Relaxed structures from a DFT study of these cases:
- an O vacancy with added N near the interface of amorphous HfO2 on amorphous In3GaZn2O8
- an O vacancy near the interface of amorphous HfO2 on amorphous In3GaZn2O8

They can include metastable forms and reference structures, such as a clean host or a free molecule. Learned potentials proposed many of the starting structures, and made any amorphous part.

A periodic cell (Ga10Hf40In30NO159Zn20, charge +2, net moment 1 μB), relaxed in HSE06:
260
Lattice="11 0 0 0 11 0 0 0 26.6804" pbc="T T T"
O 7.911 0.967 0
O 4.31 5.774 0.334
In 1.705 9.261 0.253
O 5.025 0.025 0.542
Ga 0.85 4.086 0.737
O 3.447 8.285 0.739
In 9.655 1.822 0.921
O 10.53 5.401 0.913
Zn 5 1.904 0.995
O 0.369 7.812 1.122
O 6.975 5.309 1.44
Zn 6.898 7.446 1.443
O 7.49 9.595 1.415
O 8.856 7.315 1.583
In 9.641 9.366 1.774
O 0.556 2.628 1.891
O 0.74 10.212 1.931
In 1.87 0.971 1.987
O 1.924 5.035 2.04
In 4.782 9.507 1.959
Zn 7.226 0.413 2.07
In 3.649 6.502 2.123
O 3.512 2.224 2.334
In 8.855 5.274 2.305
O 9.234 0.391 2.426
Zn 5.866 4.11 2.393
Ga 0.719 6.467 2.379
O 6.271 2.229 2.573
O 9.083 3.209 2.73
O 5.356 7.618 2.776
O 3.16 10.522 3.016
O 2.099 7.368 3.255
Zn 2.989 3.792 3.353
O 5.867 10.654 3.422
O 4.572 5.01 3.471
Zn 4.521 1.021 3.592
O 10.533 5.854 3.655
In 1.595 9.281 3.708
Zn 7.705 2.387 3.914
In 10.905 3.49 3.897
O 10.265 9.072 3.88
O 0.577 1.339 4.141
O 7.959 5.601 4.259
In 9.929 0.104 4.444
In 5.769 6.542 4.654
In 9.264 7.356 4.664
O 7.301 8.034 4.849
O 8.01 0.658 4.904
O 1.79 3.76 4.911
O 4.013 1.949 5.233
In 6.659 9.891 5.186
O 7.117 3.078 5.654
O 9.864 3.596 5.699
O 3.809 6.812 5.661
O 1.858 9.244 5.753
Ga 8.113 4.627 5.856
N 3.317 1.203 6.072
In 1.273 1.629 6.053
In 2.613 5.194 6.235
O 4.754 9.574 6.156
O 6.325 5.47 6.348
O 10.653 0.169 6.485
O 9.925 7.934 6.549
Ga 3.341 8.38 6.488
Zn 5.499 3.52 6.815
In 7.689 1.402 6.889
Zn 0.307 9.258 6.903
Ga 4.52 0.129 7.123
O 7.374 10.33 7.104
O 5.67 1.562 7.39
O 3.847 4.207 7.508
O 8.83 5.301 7.462
O 1.028 5.468 7.485
In 10.56 3.994 7.713
Ga 9.197 7.042 7.937
O 0.865 2.239 8.015
Zn 6.365 6.056 8.14
O 9.014 2.28 8.184
O 2.816 8.073 8.235
In 10.365 0.6 8.587
O 7.58 7.536 8.727
O 6.33 4.043 8.821
O 0.588 9.835 8.791
Zn 1.507 6.705 8.935
O 4.353 10.623 8.861
In 7.199 9.688 9.008
O 10.457 7.044 9.305
Zn 5.381 1.353 9.396
Zn 2.03 2.1 9.533
In 4.315 4.477 9.538
In 2.584 9.71 9.619
O 7.122 0.754 9.733
In 8.05 3.499 9.733
O 9.172 10.013 9.691
O 10.068 4.27 9.815
O 5.287 6.401 9.811
O 3.954 2.473 9.91
Ga 10.562 8.824 10.249
O 2.662 5.675 10.25
O 10.404 1.224 10.552
O 2.253 0.483 10.693
O 1.358 8.109 10.726
Ga 9.816 5.952 10.803
In 7.011 7.085 10.942
O 6.421 9.091 10.863
In 3.812 7.182 11.139
In 8.514 0.57 11.241
O 8.029 5.295 11.163
O 1.609 2.99 11.258
O 9.126 7.704 11.317
O 3.656 9.187 11.471
In 10.558 3.047 11.645
O 8.416 2.696 11.67
Ga 5.228 10.082 11.822
Zn 0.75 0.41 11.893
In 3.565 1.928 11.948
O 4.038 4.078 12.109
In 2.035 4.819 12.123
O 10.808 9.697 12.105
O 5.399 0.877 12.231
O 10.87 5.249 12.178
O 5.451 6.771 12.531
In 1.314 8.327 12.82
Zn 8.028 4.214 12.896
O 7.948 10.611 12.95
O 2.646 6.635 13.122
In 9.142 8.799 13.112
O 10.784 1.543 13.186
Ga 4.983 5.111 13.262
O 2.59 0.986 13.536
O 5.23 9.824 13.721
O 6.383 4.086 13.785
O 10.699 7.482 13.858
O 1.238 3.948 13.955
O 7.755 7.716 14.095
Zn 5.898 7.979 14.066
Hf 6.389 0.435 14.278
O 9.212 4.53 14.394
Hf 10.957 5.568 14.39
Zn 3.354 10.393 14.384
O 2.258 8.769 14.648
Hf 1.208 2.054 14.701
Zn 9.847 0.736 14.793
O 4.332 5.328 14.994
O 5.201 1.924 15.089
O 8.11 0.439 15.37
Hf 3.137 7.011 15.37
O 0.541 10.951 15.389
Zn 8.294 6.735 15.607
O 10.488 2.441 15.705
O 4.896 7.987 15.705
Hf 5.828 3.907 15.773
O 1.479 5.931 15.81
O 2.482 2.395 16.23
O 9.994 5.937 16.241
O 5.893 10.78 16.194
O 3.137 10.723 16.314
O 7.486 2.789 16.356
Hf 9.251 3.856 16.45
O 6.958 5.449 16.386
Hf 1.379 9.736 16.715
Hf 4.351 1.229 16.872
O 7.643 7.949 17.072
Hf 5.818 8.945 17.24
Hf 7.792 0.918 17.33
O 4.691 3.394 17.34
O 2.488 7.844 17.257
O 10.799 8.292 17.38
O 0.138 4.132 17.601
Hf 0.647 6.416 17.656
O 9.48 10.696 17.662
Hf 2.009 3.324 17.921
O 9.236 2.093 18.24
O 8.631 4.66 18.213
O 5.956 1.279 18.33
Hf 7.083 6.029 18.364
O 5.318 7.402 18.447
Hf 9.049 8.818 18.354
O 4.505 9.912 18.539
O 7.232 10.039 18.531
O 1.294 10.68 18.484
O 3.368 1.902 18.682
O 2.184 5.194 18.701
O 0.895 2.141 19.121
Hf 10.485 0.579 19.24
O 5.983 4.821 19.344
Hf 10.052 3.692 19.444
Hf 3.631 8.162 19.422
Hf 5.25 3.007 19.46
O 10.687 5.891 19.504
O 8.353 7.199 19.501
O 1.515 7.735 19.746
O 10.023 9.508 19.997
Hf 2.505 0.687 20.098
Hf 5.902 10.713 20.052
O 6.826 2.441 20.524
Hf 1.533 5.793 20.638
O 4.517 1.042 20.732
O 9.834 1.956 20.702
O 8.713 4.51 20.732
O 3.629 6.566 20.656
O 2.721 9.725 20.748
O 5.073 9.038 20.915
O 0.643 0.198 21.003
O 0.492 4.003 21.025
Hf 9.302 6.35 21.148
O 4.297 3.691 21.15
Hf 0.713 9.085 21.193
O 7.332 10.648 21.393
O 2.306 1.932 21.719
O 0.111 6.991 21.877
Hf 7.493 3.491 22.007
Hf 0.328 2.152 22.079
O 8.044 7.612 22.103
Hf 4.392 5.493 22.227
O 6.407 5.207 22.393
O 2.259 5.642 22.531
Hf 3.903 9.141 22.608
Hf 4.157 2.152 22.66
Hf 8.212 9.525 22.669
O 1.963 8.566 22.818
O 10.225 9.411 22.793
O 4.209 0.036 23.127
O 8.848 5.357 23.081
O 6.197 2.362 23.271
O 8.889 2.611 23.288
O 4.797 7.374 23.274
O 4.032 4.05 23.626
O 0.604 0.682 23.722
O 0.435 3.251 23.807
Hf 7.253 6.58 23.794
Hf 1.35 6.871 23.818
O 7.275 8.636 24.258
O 8.609 10.907 24.274
Hf 9.726 4.196 24.539
O 3.22 1.83 24.568
Hf 7.52 1.705 24.689
Hf 10.522 10.246 24.681
O 10.924 5.915 24.891
O 3.732 9.198 24.852
O 6.133 0.19 24.959
O 5.743 5.807 25.004
O 2.805 6.302 25.04
O 0.605 8.507 25.235
Hf 4.122 0.111 25.264
Hf 1.183 1.9 25.261
O 8.059 3.495 25.508
O 8.397 6.245 25.494
Hf 3.855 4.35 25.588
Hf 4.477 7.392 25.594
Hf 7.309 9.853 26.04
O 10.846 0.565 26.194
O 10.611 3.126 26.187
O 9.315 9.124 26.185
O 2.173 3.525 26.273
Zn 6.793 4.722 26.291
Hf 10.026 7.102 26.338
O 5.304 3.212 26.36
O 2.373 0.305 26.507
O 6.021 8.309 26.549

A periodic cell (Ga10Hf40In30NO159Zn20, charge +1), relaxed in HSE06:
260
Lattice="11 0 0 0 11 0 0 0 26.6804" pbc="T T T"
O 4.307 5.786 0.341
In 1.719 9.248 0.261
O 5.029 0.021 0.542
Ga 0.828 4.076 0.724
O 3.469 8.284 0.739
In 9.627 1.824 0.925
O 10.517 5.395 0.911
Zn 4.978 1.864 1.138
O 0.422 7.762 1.099
O 7 5.34 1.425
Zn 6.907 7.43 1.436
O 7.421 9.639 1.465
O 8.872 7.348 1.598
In 9.609 9.394 1.782
O 0.566 2.608 1.869
O 0.689 10.18 1.907
In 1.835 0.933 1.99
O 1.925 4.996 2.031
In 4.832 9.512 1.967
In 3.659 6.516 2.128
Zn 7.191 0.431 2.185
In 8.867 5.275 2.313
O 9.223 0.403 2.448
Zn 5.88 4.12 2.352
Ga 0.726 6.433 2.368
O 3.517 2.104 2.522
O 6.414 2.284 2.483
O 9.129 3.217 2.729
O 5.371 7.619 2.78
O 3.091 10.382 2.943
Zn 3.01 3.797 3.311
O 2.098 7.308 3.276
O 4.59 5.004 3.449
O 5.762 10.726 3.524
O 10.538 5.855 3.65
In 1.54 9.207 3.714
Zn 4.165 0.777 3.904
Zn 7.728 2.414 3.918
In 10.957 3.472 3.888
O 10.267 9.077 3.886
O 0.635 1.32 4.116
O 7.956 5.622 4.25
In 9.956 0.124 4.466
In 5.785 6.561 4.663
In 9.258 7.363 4.653
O 7.302 8.072 4.835
O 8.026 0.667 4.904
O 1.869 3.72 4.915
In 6.66 9.918 5.244
O 3.394 1.109 5.628
O 7.146 3.098 5.653
O 9.897 3.633 5.651
O 3.839 6.829 5.668
Ga 8.161 4.637 5.842
O 1.869 9.192 5.752
In 1.454 1.59 5.994
In 2.641 5.212 6.234
O 4.785 9.583 6.237
O 10.743 0.139 6.447
O 6.355 5.489 6.351
O 9.917 7.903 6.536
Ga 3.36 8.387 6.542
Zn 5.566 3.58 6.847
Ga 4.353 0.263 6.938
In 7.709 1.42 6.896
Zn 0.304 9.22 6.885
O 7.473 10.351 7.133
O 5.641 1.557 7.276
O 3.871 4.196 7.489
O 8.852 5.277 7.454
O 1.04 5.421 7.469
In 10.614 3.932 7.692
Ga 9.169 7.024 7.925
O 1.048 2.125 7.957
O 9.162 2.3 8.054
Zn 6.397 6.024 8.165
O 2.777 7.965 8.242
In 10.415 0.602 8.545
N 3.637 10.94 8.616
O 7.56 7.553 8.714
O 6.354 3.991 8.808
O 0.453 9.752 8.795
Zn 1.448 6.645 8.951
In 7.108 9.735 9.012
Zn 2.429 1.612 9.287
Zn 5.574 1.62 9.331
O 10.405 7 9.302
O 4.881 10.725 9.437
In 4.273 4.492 9.535
O 7.367 1.154 9.646
In 8.087 3.372 9.73
In 2.407 9.579 9.657
O 9.073 10.03 9.738
O 10.086 4.226 9.791
O 5.298 6.374 9.81
O 4.043 2.51 9.955
O 2.642 5.684 10.265
Ga 10.439 8.793 10.273
O 10.444 1.194 10.514
O 1.227 8.067 10.744
Ga 9.799 5.903 10.793
O 2.286 0.385 10.87
In 7.025 7.104 10.928
O 6.456 9.137 10.906
O 8.017 5.279 11.127
In 3.842 7.126 11.172
In 8.559 0.579 11.251
O 1.686 2.973 11.284
O 9.111 7.684 11.343
O 3.59 9.102 11.447
In 10.65 3.022 11.577
Ga 5.083 10.193 11.57
O 8.525 2.707 11.725
Zn 0.73 0.398 11.922
In 3.53 1.963 11.964
O 4.061 4.137 12.116
In 2.038 4.806 12.148
O 10.759 9.703 12.13
O 5.398 0.92 12.213
O 10.869 5.246 12.179
O 5.486 6.779 12.533
In 1.291 8.329 12.823
Zn 8.059 4.207 12.883
O 7.96 10.653 12.959
O 2.635 6.643 13.145
In 9.118 8.814 13.133
O 10.797 1.542 13.193
Ga 5.024 5.126 13.277
O 2.635 1.045 13.628
O 5.164 9.865 13.619
O 6.416 4.096 13.799
O 10.681 7.49 13.876
O 1.23 3.968 13.993
Zn 5.868 8.078 14.001
O 7.722 7.779 14.137
Hf 6.349 0.423 14.206
O 9.184 4.589 14.42
Hf 10.947 5.579 14.396
Zn 3.358 10.394 14.375
Hf 1.197 2.065 14.708
O 2.23 8.782 14.662
Zn 9.812 0.762 14.774
O 4.341 5.338 15
O 5.21 1.938 15.092
O 8.073 0.454 15.361
Hf 3.135 7.017 15.362
O 0.508 10.968 15.408
Zn 8.277 6.731 15.595
O 10.452 2.459 15.703
O 4.886 8.011 15.674
Hf 5.828 3.904 15.773
O 1.475 5.949 15.823
O 5.858 10.766 16.163
O 2.468 2.404 16.251
O 9.992 5.956 16.266
O 3.12 10.73 16.322
O 7.482 2.804 16.382
O 6.96 5.448 16.398
Hf 9.24 3.877 16.455
Hf 1.368 9.748 16.702
Hf 4.342 1.235 16.852
O 7.632 7.944 17.082
Hf 5.808 8.949 17.218
Hf 7.781 0.922 17.311
O 4.686 3.401 17.346
O 2.494 7.848 17.275
O 10.795 8.3 17.39
O 0.131 4.133 17.614
Hf 0.642 6.427 17.661
O 9.468 10.695 17.662
Hf 2.002 3.327 17.934
O 8.623 4.662 18.234
O 5.943 1.276 18.319
O 9.23 2.086 18.252
Hf 7.071 6.033 18.367
O 5.301 7.395 18.43
Hf 9.037 8.819 18.35
O 4.499 9.902 18.541
O 7.219 10.04 18.521
O 1.282 10.682 18.49
O 3.363 1.907 18.689
O 2.18 5.199 18.715
O 0.887 2.14 19.133
Hf 10.474 0.576 19.239
Hf 10.042 3.688 19.446
O 5.976 4.821 19.355
Hf 3.618 8.154 19.401
Hf 5.242 3.004 19.454
O 10.68 5.891 19.517
O 8.343 7.2 19.508
O 1.501 7.732 19.751
O 10.011 9.506 20.002
Hf 5.895 10.707 20.042
Hf 2.497 0.684 20.093
O 6.82 2.439 20.521
Hf 1.525 5.793 20.643
O 4.512 1.038 20.733
O 9.827 1.952 20.71
O 8.713 4.507 20.748
O 3.622 6.574 20.669
O 2.716 9.722 20.747
O 5.071 9.038 20.918
O 0.636 0.197 21.007
O 0.489 4.001 21.031
Hf 9.296 6.351 21.148
O 4.297 3.69 21.159
Hf 0.706 9.086 21.193
O 7.325 10.644 21.389
O 2.302 1.93 21.721
O 0.105 6.989 21.887
Hf 7.476 3.492 22.004
Hf 0.322 2.154 22.076
O 8.034 7.61 22.108
Hf 4.387 5.491 22.234
O 6.402 5.211 22.403
O 2.255 5.636 22.54
Hf 3.901 9.142 22.603
Hf 4.15 2.148 22.661
Hf 8.21 9.523 22.665
O 1.961 8.565 22.822
O 10.223 9.407 22.797
O 4.2 0.035 23.133
O 8.844 5.368 23.089
O 6.189 2.358 23.273
O 8.882 2.618 23.284
O 4.797 7.377 23.287
O 4.037 4.046 23.642
O 0.602 0.679 23.724
O 0.42 3.25 23.811
Hf 7.252 6.587 23.808
Hf 1.348 6.87 23.82
O 7.284 8.646 24.269
O 8.613 10.908 24.258
Hf 9.711 4.206 24.542
O 3.211 1.828 24.574
Hf 7.53 1.694 24.675
Hf 10.516 10.252 24.685
O 10.925 5.915 24.899
O 3.726 9.204 24.865
O 6.129 0.189 24.951
O 5.741 5.799 25.016
O 2.803 6.308 25.048
O 0.587 8.51 25.24
Hf 4.119 0.118 25.277
Hf 1.17 1.902 25.26
O 8.03 3.496 25.496
O 8.406 6.25 25.499
Hf 3.851 4.35 25.607
Hf 4.476 7.398 25.602
Hf 7.296 9.877 26.061
O 10.841 0.574 26.191
O 10.585 3.127 26.187
O 9.301 9.144 26.219
O 2.156 3.53 26.263
Zn 6.771 4.7 26.3
Hf 10.035 7.115 26.345
O 2.37 0.307 26.527
O 5.237 3.219 26.488
O 7.933 0.95 26.644
O 6.038 8.302 26.551

A periodic cell (Ga10Hf40In30NO159Zn20, charge +1), relaxed in HSE06:
260
Lattice="11 0 0 0 11 0 0 0 26.6804" pbc="T T T"
O 5.17 3.333 0.059
O 4.291 5.849 0.347
In 1.717 9.261 0.265
O 5.026 10.996 0.527
Ga 0.809 4.087 0.727
O 3.475 8.316 0.742
In 9.611 1.843 0.929
O 10.488 5.396 0.911
O 0.452 7.738 1.075
Zn 4.928 1.787 1.211
O 7.01 5.406 1.405
Zn 6.908 7.477 1.45
O 7.407 9.668 1.465
O 8.885 7.378 1.591
In 9.592 9.415 1.786
O 0.548 2.611 1.86
O 0.669 10.168 1.897
In 1.795 0.935 2.028
Zn 5.743 4.109 2.028
O 1.91 4.992 2.036
In 4.807 9.532 1.999
In 3.642 6.539 2.148
Zn 7.193 0.449 2.241
In 8.845 5.29 2.33
O 9.227 0.413 2.435
O 6.431 2.299 2.422
Ga 0.714 6.428 2.369
O 3.486 2.069 2.592
O 9.12 3.237 2.729
O 5.361 7.638 2.779
O 3.054 10.377 2.958
Zn 3.021 3.801 3.323
O 2.076 7.311 3.281
O 4.607 4.991 3.362
O 5.729 10.758 3.516
O 10.526 5.863 3.658
In 1.498 9.204 3.719
Zn 7.651 2.494 3.896
In 10.934 3.478 3.895
O 10.241 9.095 3.895
Zn 4.095 0.725 4
O 0.604 1.319 4.117
O 7.96 5.624 4.269
In 9.913 0.14 4.481
In 5.794 6.518 4.621
In 9.255 7.375 4.678
O 7.985 0.716 4.836
O 7.295 8.066 4.79
O 1.851 3.712 4.915
In 6.656 9.913 5.215
O 3.835 6.786 5.643
O 3.318 1.083 5.729
O 7.108 3.115 5.66
O 9.865 3.591 5.665
O 1.85 9.17 5.737
Ga 8.13 4.64 5.859
In 1.39 1.595 6.014
O 4.688 9.612 5.987
In 2.621 5.194 6.243
O 6.345 5.509 6.356
O 10.732 0.142 6.46
Ga 3.37 8.36 6.49
O 9.935 7.897 6.56
Ga 4.343 0.174 6.948
In 7.65 1.401 6.859
Zn 5.538 3.562 6.868
Zn 0.342 9.204 6.918
O 7.584 10.328 7.041
O 5.595 1.541 7.223
O 3.856 4.205 7.514
O 8.854 5.267 7.458
O 1.016 5.387 7.471
In 10.554 3.92 7.693
Ga 9.21 6.999 7.947
O 0.921 2.18 7.959
O 9.034 2.264 8.121
Zn 6.338 6.087 8.15
O 2.689 8.006 8.172
In 10.319 0.548 8.54
O 5.096 9.373 8.73
N 4.262 10.572 8.749
O 6.33 4.023 8.799
O 7.61 7.489 8.758
O 0.522 9.79 8.813
Zn 1.479 6.637 8.913
In 7.144 9.65 8.949
Zn 5.307 1.234 9.279
O 10.474 6.995 9.311
Zn 2.009 2.067 9.533
O 7.123 0.867 9.638
In 4.322 4.437 9.561
In 2.53 9.675 9.606
In 8.02 3.4 9.722
O 9.115 9.988 9.689
O 10.038 4.217 9.804
O 5.297 6.36 9.833
O 3.947 2.428 9.883
O 2.659 5.65 10.246
Ga 10.524 8.788 10.252
O 10.357 1.197 10.509
O 2.225 0.465 10.72
O 1.38 8.104 10.738
Ga 9.801 5.899 10.794
In 7.019 7.087 10.95
In 3.799 7.186 11.09
O 6.668 9.135 11.094
In 8.439 0.518 11.193
O 1.594 2.976 11.238
O 8.011 5.273 11.163
O 9.171 7.66 11.32
O 3.697 9.177 11.468
In 10.54 3.01 11.617
O 8.401 2.66 11.678
Zn 0.69 0.384 11.849
Ga 5.275 10.033 11.836
In 3.574 1.868 11.921
O 4.042 4.042 12.088
In 2.033 4.79 12.117
O 10.786 9.671 12.092
O 5.429 0.843 12.242
O 10.863 5.211 12.173
O 5.418 6.758 12.53
In 1.295 8.312 12.822
Zn 8.021 4.195 12.883
O 8.041 10.694 13.023
O 2.609 6.606 13.141
In 9.11 8.794 13.088
O 10.804 1.53 13.172
Ga 4.972 5.09 13.244
O 2.631 0.997 13.565
O 6.38 4.085 13.791
O 5.247 9.82 13.755
O 10.681 7.469 13.86
O 1.244 3.932 13.958
O 7.743 7.718 14.104
Zn 5.881 7.956 14.059
Hf 6.398 0.435 14.287
O 9.203 4.527 14.393
Hf 10.955 5.553 14.373
Zn 3.367 10.383 14.381
O 2.256 8.769 14.638
Zn 9.823 0.723 14.744
Hf 1.21 2.037 14.691
O 4.322 5.311 14.982
O 5.212 1.926 15.106
Hf 3.123 6.995 15.347
O 8.106 0.443 15.414
O 0.524 10.94 15.389
Zn 8.3 6.734 15.605
O 10.478 2.432 15.689
O 4.883 7.968 15.712
Hf 5.821 3.912 15.774
O 1.476 5.909 15.807
O 2.475 2.379 16.238
O 9.997 5.931 16.236
O 5.883 10.782 16.212
O 3.135 10.716 16.319
O 7.482 2.802 16.376
Hf 9.259 3.847 16.442
O 6.944 5.462 16.388
Hf 1.378 9.735 16.712
Hf 4.347 1.228 16.873
O 7.64 7.952 17.077
O 2.457 7.833 17.239
Hf 5.81 8.942 17.234
Hf 7.791 0.927 17.349
O 4.673 3.4 17.344
O 10.787 8.291 17.388
O 0.144 4.129 17.601
Hf 0.649 6.419 17.642
O 9.477 10.701 17.686
Hf 2.018 3.327 17.917
O 9.249 2.102 18.241
O 8.637 4.667 18.21
O 5.949 1.286 18.345
Hf 7.087 6.027 18.361
Hf 9.044 8.822 18.362
O 5.317 7.406 18.459
O 4.502 9.91 18.548
O 7.225 10.039 18.538
O 1.294 10.681 18.491
O 3.369 1.907 18.694
O 2.189 5.197 18.709
O 0.904 2.149 19.128
Hf 10.494 0.585 19.243
O 5.979 4.822 19.336
Hf 10.058 3.699 19.44
Hf 3.648 8.166 19.449
Hf 5.242 3.014 19.469
O 10.697 5.9 19.505
O 8.354 7.199 19.503
O 1.534 7.745 19.764
O 10.022 9.504 20.013
Hf 2.506 0.7 20.113
Hf 5.898 10.719 20.05
O 6.829 2.464 20.524
Hf 1.54 5.799 20.64
O 4.52 1.054 20.746
O 9.839 1.962 20.699
O 8.717 4.52 20.729
O 3.638 6.568 20.686
O 2.728 9.741 20.767
O 5.075 9.043 20.926
O 0.644 0.207 21.012
O 0.49 4.012 21.031
Hf 9.31 6.358 21.146
O 4.308 3.704 21.18
Hf 0.72 9.093 21.201
O 7.331 10.663 21.388
O 2.308 1.947 21.735
O 0.118 6.993 21.882
Hf 7.486 3.518 22.006
Hf 0.322 2.167 22.085
O 8.045 7.623 22.092
Hf 4.385 5.498 22.271
O 6.403 5.232 22.394
O 2.252 5.631 22.544
Hf 3.907 9.155 22.623
Hf 8.236 9.536 22.648
Hf 4.159 2.163 22.683
O 1.975 8.561 22.826
O 10.249 9.412 22.797
O 4.197 0.051 23.14
O 8.839 5.379 23.078
O 6.202 2.373 23.268
O 8.911 2.63 23.259
O 4.827 7.395 23.289
O 0.617 0.696 23.729
O 4.058 4.05 23.68
O 0.434 3.267 23.812
Hf 7.238 6.62 23.787
Hf 1.35 6.872 23.825
O 7.298 8.674 24.245
O 8.633 10.92 24.23
Hf 9.722 4.215 24.53
O 3.236 1.847 24.605
Hf 7.559 1.692 24.652
Hf 10.527 10.264 24.689
O 6.131 0.216 24.946
O 10.918 5.928 24.898
O 3.719 9.213 24.86
O 5.732 5.809 25.013
O 2.816 6.312 25.037
O 0.591 8.521 25.238
Hf 4.117 0.123 25.287
Hf 1.177 1.915 25.274
O 8.013 3.51 25.458
O 8.394 6.266 25.485
Hf 3.854 4.385 25.648
Hf 4.481 7.424 25.62
Hf 7.297 9.902 26.061
O 10.848 0.586 26.19
O 10.57 3.135 26.177
O 9.301 9.159 26.212
O 2.138 3.568 26.253
Zn 6.895 4.838 26.259
Hf 10.035 7.133 26.353
O 2.37 0.323 26.535
O 6.066 8.305 26.521
O 7.955 0.96 26.603
